Relaxed structures from a DFT study of Si(nPr)(OMe)3 adsorbed on hydroxylated monoclinic HfO2(-111), with 2.3 terminal OH and 2.3 bridging OH per nm²

They can include metastable forms and reference structures, such as a clean host or a free molecule. Learned potentials proposed many of the starting structures, and made any amorphous part.

A slab (C6H28Hf36O81Si), relaxed in r2SCAN+rVV10 with the first 45 atoms held:
152
Lattice="11.8704 0 0 -4.9449 11.0328 0 0 0 35" pbc="T T F"
H 5.751 0.775 5.004
H 0.148 4.439 5
H 6.411 8.122 5.001
O 6.536 0.742 5.556
O 0.933 4.409 5.553
O 7.196 8.091 5.554
H 7.313 2.317 5.789
H 1.708 5.995 5.787
H -3.897 9.674 5.787
O 7.827 3.063 6.194
O 2.221 6.74 6.193
O -3.384 10.418 6.194
O 10.59 0.437 6.717
O 4.985 4.115 6.717
O -0.62 7.793 6.717
O 4.18 0.523 6.891
O -1.425 4.201 6.891
O 4.84 7.878 6.891
O 1.743 1.992 7.309
Hf 9.5 2.307 7.263
O 8.008 5.67 7.308
Hf 3.895 5.984 7.263
O 2.403 9.348 7.307
Hf -1.71 9.662 7.263
Hf 6.26 0.164 7.485
O 8.253 0.694 7.528
Hf 3.756 2.563 7.468
Hf 0.655 3.841 7.484
O 2.648 4.372 7.528
Hf -1.849 6.241 7.467
Hf 6.92 7.519 7.484
O -2.957 8.05 7.527
Hf 4.416 9.918 7.467
Hf 0.508 0.409 7.787
Hf 6.774 4.087 7.787
Hf 1.168 7.764 7.787
O 5.817 2.115 8.188
O 0.213 5.793 8.187
O 6.478 9.47 8.187
O -0.555 2.245 8.378
O 5.71 5.923 8.378
O 0.104 9.6 8.378
O 8.502 3.201 8.729
O 2.897 6.879 8.728
O -2.708 10.556 8.728
O 3.697 2.757 9.428
O -1.913 6.423 9.431
O 4.356 10.13 9.442
O 6.626 0.144 9.805
O 0.994 3.823 9.783
O 7.273 7.493 9.792
O 0.204 0.302 9.946
O 6.475 3.972 9.937
O 0.875 7.665 9.938
Hf 5.497 1.972 10.296
Hf -0.115 5.65 10.289
Hf 6.136 9.342 10.317
Hf 5.997 5.947 10.536
Hf 0.397 9.639 10.54
O 4.224 0.415 10.615
Hf -0.273 2.275 10.591
O 4.883 7.761 10.605
O 9.63 1.669 10.674
O -1.377 4.088 10.663
O 4.016 5.365 10.656
Hf 2.908 7.176 10.747
O -1.59 9.04 10.654
Hf -2.704 10.853 10.742
Hf 8.522 3.474 10.755
Hf 8.397 0.1 11.031
Hf 2.752 3.806 10.959
Hf -2.849 7.481 10.964
O 1.763 1.806 11.348
O 8.049 5.438 11.372
O 2.446 9.158 11.386
O 7.251 1.95 11.51
O 1.62 5.627 11.492
O -3.977 9.31 11.505
O 4.542 3.035 11.811
O -1.04 6.708 11.825
O 5.206 10.312 11.889
O -0.34 2.466 12.636
O 5.994 6.223 12.562
O 0.374 9.863 12.569
O 3.191 7.152 12.892
O -2.399 10.872 12.895
O 8.827 3.455 13.021
O -3.184 7.355 13.04
O 2.429 3.674 13.058
O 8.106 0.02 13.179
Hf 1.442 1.671 13.477
Hf 7.736 5.357 13.497
Hf 2.121 9.021 13.51
O 5.565 1.387 13.57
Hf 7.494 1.943 13.806
Hf 4.46 3.213 13.772
O -0.012 5.112 13.754
Hf 1.987 5.606 13.791
Hf -1.11 6.944 13.775
O 6.265 8.713 13.828
Hf -3.612 9.276 13.783
O 6.465 3.79 13.941
O 0.268 0.062 14.002
Hf 4.993 7.093 14.036
O 0.913 7.461 14.014
Hf 5.162 10.469 13.96
Hf -0.611 10.837 14.006
Hf -1.252 3.582 14.157
O 4.049 5.231 14.42
O -1.542 8.945 14.396
O 3.282 1.659 14.547
O -2.345 5.449 14.522
O 3.886 8.883 14.553
O 9.793 1.514 14.747
O 0.558 2.765 15.017
O 6.688 6.346 15.095
O 1.072 10.096 15.082
H 1.055 3.488 15.479
H 7.231 7.095 15.471
H 1.55 10.872 15.479
O 7.043 1.468 15.681
O 1.717 5.062 15.748
O -3.814 8.559 15.703
O 10.035 3.292 16.198
H -2.983 8.515 16.185
O 5.161 10.71 16.153
H 2.531 5.027 16.258
H 1.612 1.068 16.401
Si 10.151 1.463 16.442
H 7.631 1.649 16.442
H 6.13 8.979 16.718
H -4.183 10.645 16.859
H 9.458 5.069 17.044
C 5.348 9.645 17.085
C 1.054 0.601 17.214
C -1.715 4.255 17.243
H 4.409 9.101 17.203
H -0.695 4.652 17.281
C -0.173 1.456 17.53
O 8.864 1.592 17.518
H 0.148 2.486 17.703
H 3.028 10.779 17.884
H 5.664 10.035 18.053
H 9.906 3.785 18.194
H -2.072 10.903 18.166
C 1.981 0.453 18.416
C 8.359 0.621 18.415
H 11.299 1.124 18.503
H 2.315 1.429 18.778
H 7.541 1.079 18.972
H 9.125 0.299 19.126
H -3.468 10.982 19.246

A slab (C6H28Hf36O81Si), relaxed in r2SCAN+rVV10 with the first 45 atoms held:
152
Lattice="11.8704 0 0 -4.9449 11.0328 0 0 0 35" pbc="T T F"
H 5.751 0.775 5.004
H 0.148 4.439 5
H 6.411 8.122 5.001
O 6.536 0.742 5.556
O 0.933 4.409 5.553
O 7.196 8.091 5.554
H 7.313 2.317 5.789
H 1.708 5.995 5.787
H -3.897 9.674 5.787
O 7.827 3.063 6.194
O 2.221 6.74 6.193
O -3.384 10.418 6.194
O 10.59 0.437 6.717
O 4.985 4.115 6.717
O -0.62 7.793 6.717
O 4.18 0.523 6.891
O -1.425 4.201 6.891
O 4.84 7.878 6.891
O 1.743 1.992 7.309
Hf 9.5 2.307 7.263
O 8.008 5.67 7.308
Hf 3.895 5.984 7.263
O 2.403 9.348 7.307
Hf -1.71 9.662 7.263
Hf 6.26 0.164 7.485
O 8.253 0.694 7.528
Hf 3.756 2.563 7.468
Hf 0.655 3.841 7.484
O 2.648 4.372 7.528
Hf -1.849 6.241 7.467
Hf 6.92 7.519 7.484
O -2.957 8.05 7.527
Hf 4.416 9.918 7.467
Hf 0.508 0.409 7.787
Hf 6.774 4.087 7.787
Hf 1.168 7.764 7.787
O 5.817 2.115 8.188
O 0.213 5.793 8.187
O 6.478 9.47 8.187
O -0.555 2.245 8.378
O 5.71 5.923 8.378
O 0.104 9.6 8.378
O 8.502 3.201 8.729
O 2.897 6.879 8.728
O -2.708 10.556 8.728
O 3.697 2.768 9.441
O -1.905 6.44 9.433
O 4.363 10.122 9.431
O 6.606 0.155 9.795
O 1.015 3.824 9.794
O 7.275 7.505 9.785
O 0.207 0.299 9.937
O 6.47 3.977 9.941
O 0.864 7.651 9.944
Hf 5.476 1.986 10.319
Hf -0.107 5.651 10.294
Hf 6.154 9.333 10.293
Hf -0.267 2.278 10.535
Hf 5.998 5.954 10.543
O 4.222 0.409 10.622
O -1.382 4.093 10.616
O 4.887 7.769 10.615
Hf 0.39 9.636 10.572
O 9.621 1.685 10.667
Hf 8.509 3.495 10.747
O 4.024 5.357 10.677
Hf 2.906 7.17 10.744
O -1.587 9.032 10.675
Hf -2.692 10.845 10.755
Hf 8.358 0.122 10.974
Hf 2.778 3.787 11.01
Hf -2.848 7.471 10.98
O 2.437 9.154 11.331
O 1.768 1.787 11.361
O 8.036 5.472 11.353
O 7.231 1.953 11.516
O 1.636 5.624 11.513
O -3.971 9.308 11.507
O -1.055 6.681 11.842
O 5.213 10.366 11.837
O 4.545 2.987 11.891
O -0.295 2.53 12.561
O 5.99 6.214 12.572
O 0.371 9.871 12.606
O 8.787 3.525 12.915
O 3.199 7.203 12.903
O -2.39 10.87 12.944
O 2.423 3.659 13.108
O -3.181 7.335 13.079
O 3.088 11.018 13.069
Hf 1.45 1.675 13.488
Hf 7.728 5.359 13.502
Hf 2.131 9.031 13.475
O -0.015 5.067 13.74
O 6.266 8.752 13.722
O 5.574 1.386 13.807
Hf 7.568 1.926 13.784
Hf 1.981 5.613 13.789
Hf -1.112 6.884 13.802
Hf -3.612 9.279 13.793
Hf 5.154 10.567 13.796
Hf 4.469 3.22 13.922
O 0.237 0.094 14.004
Hf -1.276 3.471 14.014
O 6.507 3.776 14.014
Hf 5.001 7.164 14.016
O 0.904 7.438 14.008
Hf -0.608 10.824 14.146
O 9.656 1.573 14.401
O 4.051 5.286 14.415
O -1.55 8.889 14.435
O 3.186 1.659 14.599
O -2.352 5.34 14.572
O 3.94 9.018 14.555
O 0.395 2.732 15.073
O 6.675 6.404 15.099
O 1.198 10.023 15.055
H 0.912 3.51 15.423
H 7.191 7.163 15.485
H 1.693 10.776 15.462
O 7.376 1.33 15.75
O 1.703 4.982 15.724
O 7.939 8.699 15.732
H 8.255 1.256 16.136
O 4.64 2.938 16.236
H 2.526 4.899 16.214
H 1.302 0.344 16.327
H -3.134 8.658 16.266
O 4.17 0.145 16.388
H 5.573 4.767 16.379
H -0.782 9.16 16.746
C 5.544 3.837 16.939
H 1.692 2.746 17.046
H 6.536 3.389 16.958
Si 3.907 1.673 17.08
H -0.628 1.646 17.159
C -0.51 10.065 17.285
C 1.273 0.654 17.373
H 0.549 10.03 17.53
C 2.14 1.904 17.571
H 6.172 10.973 17.62
C -0.182 0.86 17.771
H 6.619 1.132 17.913
H -3.26 10.848 17.946
H 5.178 4.007 17.952
H -1.107 10.177 18.188
O 4.675 1.605 18.522
H 2.165 2.176 18.632
H -0.271 1.146 18.822
C 6.04 1.341 18.816
H 6.472 2.209 19.318
H 6.096 0.486 19.495

A slab (C6H28Hf36O81Si), relaxed in r2SCAN+rVV10 with the first 45 atoms held:
152
Lattice="11.8704 0 0 -4.9449 11.0328 0 0 0 35" pbc="T T F"
H 5.751 0.775 5.004
H 0.148 4.439 5
H 6.411 8.122 5.001
O 6.536 0.742 5.556
O 0.933 4.409 5.553
O 7.196 8.091 5.554
H 7.313 2.317 5.789
H 1.708 5.995 5.787
H -3.897 9.674 5.787
O 7.827 3.063 6.194
O 2.221 6.74 6.193
O -3.384 10.418 6.194
O 10.59 0.437 6.717
O 4.985 4.115 6.717
O -0.62 7.793 6.717
O 4.18 0.523 6.891
O -1.425 4.201 6.891
O 4.84 7.878 6.891
O 1.743 1.992 7.309
Hf 9.5 2.307 7.263
O 8.008 5.67 7.308
Hf 3.895 5.984 7.263
O 2.403 9.348 7.307
Hf -1.71 9.662 7.263
Hf 6.26 0.164 7.485
O 8.253 0.694 7.528
Hf 3.756 2.563 7.468
Hf 0.655 3.841 7.484
O 2.648 4.372 7.528
Hf -1.849 6.241 7.467
Hf 6.92 7.519 7.484
O -2.957 8.05 7.527
Hf 4.416 9.918 7.467
Hf 0.508 0.409 7.787
Hf 6.774 4.087 7.787
Hf 1.168 7.764 7.787
O 5.817 2.115 8.188
O 0.213 5.793 8.187
O 6.478 9.47 8.187
O -0.555 2.245 8.378
O 5.71 5.923 8.378
O 0.104 9.6 8.378
O 8.502 3.201 8.729
O 2.897 6.879 8.728
O -2.708 10.556 8.728
O 3.706 2.77 9.431
O -1.914 6.44 9.44
O 4.359 10.114 9.433
O 6.615 0.157 9.789
O 1 3.831 9.792
O 7.279 7.499 9.795
O 0.203 0.29 9.945
O 6.474 3.979 9.935
O 0.863 7.653 9.939
Hf 5.493 1.982 10.296
Hf -0.132 5.665 10.32
Hf 6.159 9.325 10.294
Hf 5.999 5.954 10.538
Hf 0.392 9.632 10.54
O 4.226 0.415 10.61
Hf -0.267 2.277 10.57
O -1.38 4.084 10.629
O 4.883 7.768 10.63
O 9.623 1.683 10.679
O 4.013 5.363 10.667
Hf 2.901 7.171 10.746
O -1.581 9.031 10.676
Hf -2.697 10.845 10.743
Hf 8.522 3.5 10.755
Hf 8.364 0.118 10.977
Hf 2.749 3.798 10.971
Hf -2.823 7.454 11.015
O 1.782 1.797 11.323
O 2.429 9.149 11.344
O 8.028 5.468 11.369
O 7.249 1.971 11.514
O 1.619 5.628 11.514
O -3.965 9.289 11.519
O 4.547 3.014 11.836
O 5.208 10.36 11.833
O -1.063 6.663 11.887
O -0.283 2.489 12.604
O 5.971 6.184 12.57
O 0.381 9.896 12.566
O 3.162 7.201 12.912
O -2.41 10.887 12.898
O 8.833 3.574 12.978
O 2.412 3.658 13.065
O -3.172 7.307 13.131
O 3.069 11.006 13.068
Hf 1.473 1.669 13.474
Hf 7.7 5.367 13.517
Hf 2.117 9.042 13.494
O 5.607 1.402 13.707
O 6.245 8.732 13.71
Hf 7.598 1.928 13.787
Hf 4.485 3.218 13.794
O -0.08 5.065 13.815
Hf 1.94 5.598 13.778
Hf -3.632 9.292 13.786
Hf 5.149 10.55 13.791
Hf -1.133 6.934 13.941
O 0.242 0.072 14.008
O 6.495 3.776 13.994
Hf 4.971 7.15 14.004
O 0.887 7.46 13.999
Hf -0.602 10.853 14.011
Hf -1.264 3.429 14.147
O 9.652 1.507 14.38
O 4.034 5.251 14.384
O -1.561 8.981 14.392
O 3.282 1.666 14.552
O 3.909 9.013 14.563
O 9.41 5.359 14.813
O 0.536 2.654 15.062
O 6.627 6.423 15.066
O 1.065 10.084 15.09
H 7.148 7.199 15.421
H 1.025 3.407 15.476
H 1.582 10.838 15.483
O 7.271 1.348 15.716
O 1.75 5.005 15.727
O 7.949 8.654 15.708
O -1.058 6.695 16.149
H 2.606 4.952 16.165
H -3.122 8.556 16.233
H 8.038 1.335 16.294
O -1.645 3.684 16.282
H 7.247 4.051 16.288
H -0.122 8.489 16.481
Si -1.961 5.339 16.737
H 10.185 1.708 16.796
H 0.785 7.06 17.023
C -0.201 7.52 16.968
H 7.716 6.471 17.061
C 10.497 2.649 17.247
H 5.419 5.431 17.232
C 7.297 4.374 17.329
H -0.308 2.597 17.455
C 8.213 5.595 17.47
H 5.259 3.736 17.727
H 0.77 4.708 17.743
C 5.879 4.633 17.82
H 7.72 3.529 17.884
H -0.631 7.614 17.963
H 9.942 2.853 18.16
O -1.192 5.242 18.23
H 8.379 5.802 18.53
C 0.135 4.941 18.602
H 5.871 4.937 18.869
H 0.573 5.794 19.129
H 0.136 4.09 19.291

A slab (C6H28Hf36O81Si), relaxed in r2SCAN+rVV10 with the first 45 atoms held:
152
Lattice="11.8704 0 0 -4.9449 11.0328 0 0 0 35" pbc="T T F"
H 5.751 0.775 5.004
H 0.148 4.439 5
H 6.411 8.122 5.001
O 6.536 0.742 5.556
O 0.933 4.409 5.553
O 7.196 8.091 5.554
H 7.313 2.317 5.789
H 1.708 5.995 5.787
H -3.897 9.674 5.787
O 7.827 3.063 6.194
O 2.221 6.74 6.193
O -3.384 10.418 6.194
O 10.59 0.437 6.717
O 4.985 4.115 6.717
O -0.62 7.793 6.717
O 4.18 0.523 6.891
O -1.425 4.201 6.891
O 4.84 7.878 6.891
O 1.743 1.992 7.309
Hf 9.5 2.307 7.263
O 8.008 5.67 7.308
Hf 3.895 5.984 7.263
O 2.403 9.348 7.307
Hf -1.71 9.662 7.263
Hf 6.26 0.164 7.485
O 8.253 0.694 7.528
Hf 3.756 2.563 7.468
Hf 0.655 3.841 7.484
O 2.648 4.372 7.528
Hf -1.849 6.241 7.467
Hf 6.92 7.519 7.484
O -2.957 8.05 7.527
Hf 4.416 9.918 7.467
Hf 0.508 0.409 7.787
Hf 6.774 4.087 7.787
Hf 1.168 7.764 7.787
O 5.817 2.115 8.188
O 0.213 5.793 8.187
O 6.478 9.47 8.187
O -0.555 2.245 8.378
O 5.71 5.923 8.378
O 0.104 9.6 8.378
O 8.502 3.201 8.729
O 2.897 6.879 8.728
O -2.708 10.556 8.728
O 3.697 2.768 9.441
O -1.906 6.44 9.433
O 4.362 10.122 9.431
O 6.606 0.155 9.795
O 1.015 3.824 9.794
O 7.275 7.504 9.785
O 0.206 0.299 9.937
O 6.47 3.976 9.941
O 0.864 7.651 9.944
Hf 5.476 1.986 10.319
Hf -0.107 5.651 10.294
Hf 6.153 9.333 10.293
Hf -0.267 2.278 10.534
Hf 5.998 5.954 10.543
O 4.222 0.409 10.621
O -1.382 4.093 10.616
O 4.886 7.769 10.615
Hf 0.39 9.636 10.572
O 9.62 1.685 10.667
Hf 8.509 3.495 10.746
O 4.024 5.356 10.677
Hf 2.906 7.17 10.743
O -1.587 9.032 10.675
Hf -2.692 10.845 10.755
Hf 8.358 0.122 10.974
Hf 2.777 3.786 11.01
Hf -2.848 7.47 10.979
O 2.437 9.153 11.331
O 1.768 1.787 11.36
O 8.036 5.472 11.352
O 7.231 1.953 11.516
O 1.636 5.623 11.513
O -3.971 9.308 11.507
O -1.055 6.681 11.841
O 5.213 10.367 11.837
O 4.545 2.987 11.891
O -0.296 2.528 12.561
O 5.989 6.213 12.572
O 0.371 9.871 12.605
O 8.786 3.524 12.914
O 3.199 7.203 12.903
O -2.39 10.87 12.944
O 2.422 3.658 13.109
O -3.181 7.334 13.079
O 3.088 11.017 13.069
Hf 1.45 1.674 13.489
Hf 7.727 5.358 13.502
Hf 2.13 9.031 13.475
O -0.016 5.066 13.737
O 6.265 8.752 13.721
O 5.573 1.385 13.806
Hf 7.567 1.925 13.784
Hf 1.98 5.613 13.789
Hf -1.113 6.883 13.802
Hf -3.612 9.278 13.792
Hf 5.153 10.566 13.796
Hf 4.468 3.22 13.922
O 0.237 0.093 14.006
Hf -1.277 3.47 14.012
O 6.506 3.776 14.013
Hf 5.001 7.164 14.015
O 0.903 7.438 14.005
Hf -0.609 10.823 14.147
O 9.655 1.573 14.402
O 4.049 5.285 14.415
O -1.551 8.888 14.434
O 3.184 1.659 14.601
O -2.353 5.339 14.572
O 3.939 9.018 14.555
O 0.394 2.732 15.072
O 6.674 6.403 15.099
O 1.196 10.023 15.055
H 0.91 3.512 15.42
H 7.191 7.162 15.485
H 1.69 10.775 15.464
O 1.698 4.989 15.724
O 7.938 8.695 15.731
O 7.374 1.331 15.75
H 8.253 1.255 16.138
O 4.642 2.936 16.234
H 2.519 4.913 16.218
H 1.31 0.333 16.332
H -3.135 8.65 16.265
O 4.173 0.146 16.389
H 5.574 4.766 16.377
H -0.791 9.161 16.755
C 5.545 3.837 16.938
H 1.691 2.743 17.026
H 6.537 3.389 16.959
H -0.629 1.64 17.139
Si 3.905 1.675 17.078
C -0.508 10.067 17.287
C 1.273 0.654 17.374
H 0.551 10.025 17.524
C 2.137 1.907 17.562
H 6.172 10.972 17.619
C -0.185 0.862 17.762
H 6.614 1.139 17.91
H 5.177 4.008 17.949
H -3.262 10.857 17.959
H -1.097 10.186 18.195
O 4.67 1.608 18.522
H 2.156 2.192 18.621
H -0.28 1.158 18.809
C 6.035 1.339 18.815
H 6.467 2.202 19.326
H 6.088 0.478 19.485

The free adsorbate (C6H16O3Si), relaxed in r2SCAN+rVV10:
26
C6H16O3Si
Si -0.803 0.32 -0.441
C 3.189 -0.428 0.77
C 1.985 -0.221 -0.141
C 0.689 0.036 0.635
H 4.102 -0.605 0.198
H 3.353 0.448 1.401
H 3.035 -1.285 1.43
H 2.172 0.619 -0.816
H 1.862 -1.097 -0.786
H 0.503 -0.788 1.335
H 0.809 0.923 1.27
C -0.757 -2.317 -1.164
O -1.099 -0.966 -1.394
H -0.181 -2.452 -0.243
H -0.16 -2.687 -2.001
H -1.667 -2.918 -1.095
C -2.735 -0.229 1.335
O -2.103 0.704 0.48
H -3.602 0.252 1.787
H -3.076 -1.109 0.78
H -2.065 -0.557 2.138
C -0.698 2.925 -1.072
O -0.587 1.566 -1.461
H -1.673 3.129 -0.625
H 0.083 3.198 -0.355
H -0.578 3.54 -1.964
